Relaxed structures: Pm-3m FeCo(110) on Pm-3m ZrRh3(110)

2 cells of FeCo(110) on 1 of ZrRh3(110), with [1-10] along [001]; the film is strained by −1.9% and −1.9% in the plane and +2.1% along its normal. The learned potential PET-MAD placed the film on the substrate, for up to three pairs of terminations. DFT then relaxed up to 6 Å on each side of the interface, with the rest of the substrate held and the rest of the film rigid, and the same atoms of each slab alone.

The interface (12 Co, 12 Fe, 15 Rh and 5 Zr atoms), relaxed in r2SCAN+rVV10:
44
Lattice="3.9219 0 0 0 5.5464 0 0 0 38.4" pbc="T T F"
Rh 0.001 5.54 7
Zr 0.002 2.772 7.071
Rh 1.962 1.383 8.245
Rh 1.961 4.156 8.245
Zr 3.921 0.001 9.681
Rh 0 2.772 9.656
Rh 1.961 1.387 11.055
Rh 1.961 4.156 11.055
Rh 0 0 12.434
Zr 0 2.773 12.434
Rh 1.961 1.387 13.82
Rh 1.961 4.16 13.82
Zr 0 0 15.218
Rh 0 2.773 15.218
Rh 1.961 1.415 16.564
Rh 1.961 4.131 16.564
Rh 0.001 0 17.995
Zr 0 2.773 18.063
Rh 1.961 1.314 19.232
Rh 1.961 4.232 19.232
Co 0.004 1.39 21.203
Fe 1.965 2.773 21.192
Co 0.004 4.156 21.203
Fe 1.965 0 21.302
Fe 0.004 0 23.188
Co 1.965 1.395 23.245
Fe 0.004 2.773 23.177
Co 1.965 4.152 23.245
Fe 1.964 0 25.244
Co 0.003 1.387 25.235
Fe 1.964 2.773 25.245
Co 0.003 4.16 25.235
Fe 0.001 0 27.255
Co 1.962 1.387 27.255
Fe 0.001 2.773 27.255
Co 1.962 4.16 27.255
Fe 1.962 0 29.297
Co 0.001 1.387 29.297
Fe 1.962 2.773 29.297
Co 0.001 4.16 29.297
Fe 0.001 0 31.34
Co 1.962 1.387 31.34
Fe 0.001 2.773 31.34
Co 1.962 4.16 31.34

The slab of Pm-3m ZrRh3(110) alone (15 Rh and 5 Zr atoms), relaxed in r2SCAN+rVV10:
20
Lattice="3.9219 0 0 0 5.5464 0 0 0 25.6" pbc="T T F"
Rh 0.001 5.54 6.695
Zr 0.002 2.772 6.766
Rh 1.962 1.383 7.94
Rh 1.961 4.156 7.941
Zr 3.921 0.001 9.376
Rh 0 2.772 9.351
Rh 1.961 1.387 10.75
Rh 1.961 4.156 10.75
Rh 0 0 12.129
Zr 0 2.773 12.129
Rh 1.961 1.387 13.516
Rh 1.961 4.16 13.516
Zr 0 0.001 14.885
Rh 0 2.774 14.9
Rh 1.961 1.401 16.274
Rh 1.961 4.147 16.274
Rh 0 0.002 17.662
Zr 0 2.775 17.68
Rh 1.961 1.372 18.908
Rh 1.961 4.178 18.908

The strained slab of Pm-3m FeCo(110) alone (12 Co and 12 Fe atoms), relaxed in r2SCAN+rVV10:
24
Lattice="3.9219 0 0 0 5.5464 0 0 0 24" pbc="T T F"
Fe 1.973 0.006 6.937
Fe 1.973 2.779 6.937
Co 0.012 1.393 7.061
Co 0.012 4.166 7.061
Fe 0.012 0.006 8.969
Co 1.973 1.393 8.988
Fe 0.012 2.779 8.97
Co 1.973 4.166 8.988
Fe 1.973 0.006 11.005
Co 0.012 1.393 11.008
Fe 1.973 2.779 11.005
Co 0.012 4.166 11.008
Fe 0.012 0.006 13.021
Co 1.973 1.393 13.021
Fe 0.012 2.779 13.021
Co 1.973 4.166 13.021
Fe 1.973 0.006 15.063
Co 0.012 1.393 15.063
Fe 1.973 2.779 15.063
Co 0.012 4.166 15.063
Fe 0.012 0.006 17.105
Co 1.973 1.393 17.105
Fe 0.012 2.779 17.105
Co 1.973 4.166 17.105

The interface (12 Co, 12 Fe, 15 Rh and 5 Zr atoms), relaxed in r2SCAN+rVV10:
44
Lattice="3.9219 0 0 0 5.5464 0 0 0 38.4" pbc="T T F"
Rh 1.961 1.417 6.912
Rh 1.963 4.128 6.911
Zr 3.922 0.002 8.132
Rh 0.001 2.775 8.169
Rh 1.962 1.377 9.546
Rh 1.961 4.171 9.547
Rh 0 0.001 10.927
Zr 3.921 2.776 10.922
Rh 1.961 1.387 12.299
Rh 1.961 4.16 12.299
Zr 0 0 13.685
Rh 0 2.773 13.685
Rh 1.961 1.385 15.068
Rh 1.961 4.162 15.069
Rh 0 0 16.43
Zr 0 2.773 16.402
Rh 1.961 1.412 17.88
Rh 1.961 4.134 17.881
Zr 0 0 19.052
Rh 0.001 2.773 19.226
Fe 1.963 2.772 20.992
Fe 1.963 5.545 21.286
Co 0.002 1.392 21.386
Co 0.002 4.152 21.386
Co 1.964 1.395 23.291
Fe 0.003 2.772 23.29
Co 1.964 4.149 23.29
Fe 0.003 5.545 23.31
Co 0.004 1.386 25.32
Fe 1.965 2.772 25.303
Co 0.004 4.157 25.32
Fe 1.965 5.545 25.297
Co 1.963 1.385 27.326
Fe 0.002 2.772 27.326
Co 1.963 4.159 27.326
Fe 0.002 5.545 27.326
Co 0.002 1.385 29.368
Fe 1.963 2.772 29.368
Co 0.002 4.159 29.368
Fe 1.963 5.545 29.368
Co 1.963 1.385 31.41
Fe 0.002 2.772 31.41
Co 1.963 4.159 31.41
Fe 0.002 5.545 31.41

The slab of Pm-3m ZrRh3(110) alone (15 Rh and 5 Zr atoms), relaxed in r2SCAN+rVV10:
20
Lattice="3.9219 0 0 0 5.5464 0 0 0 25.6" pbc="T T F"
Rh 1.961 1.417 6.696
Rh 1.963 4.128 6.695
Zr 3.922 0.002 7.916
Rh 0.001 2.775 7.953
Rh 1.962 1.377 9.33
Rh 1.961 4.171 9.331
Rh 0 0.001 10.711
Zr 3.921 2.776 10.707
Rh 1.961 1.387 12.083
Rh 1.961 4.16 12.083
Zr 0 0 13.47
Rh 0 2.773 13.47
Rh 1.961 1.379 14.844
Rh 1.961 4.167 14.844
Zr 0 2.773 16.2
Rh 0 0 16.254
Rh 1.961 1.398 17.684
Rh 1.961 4.148 17.684
Zr 0 0 18.83
Rh 0 2.773 18.907
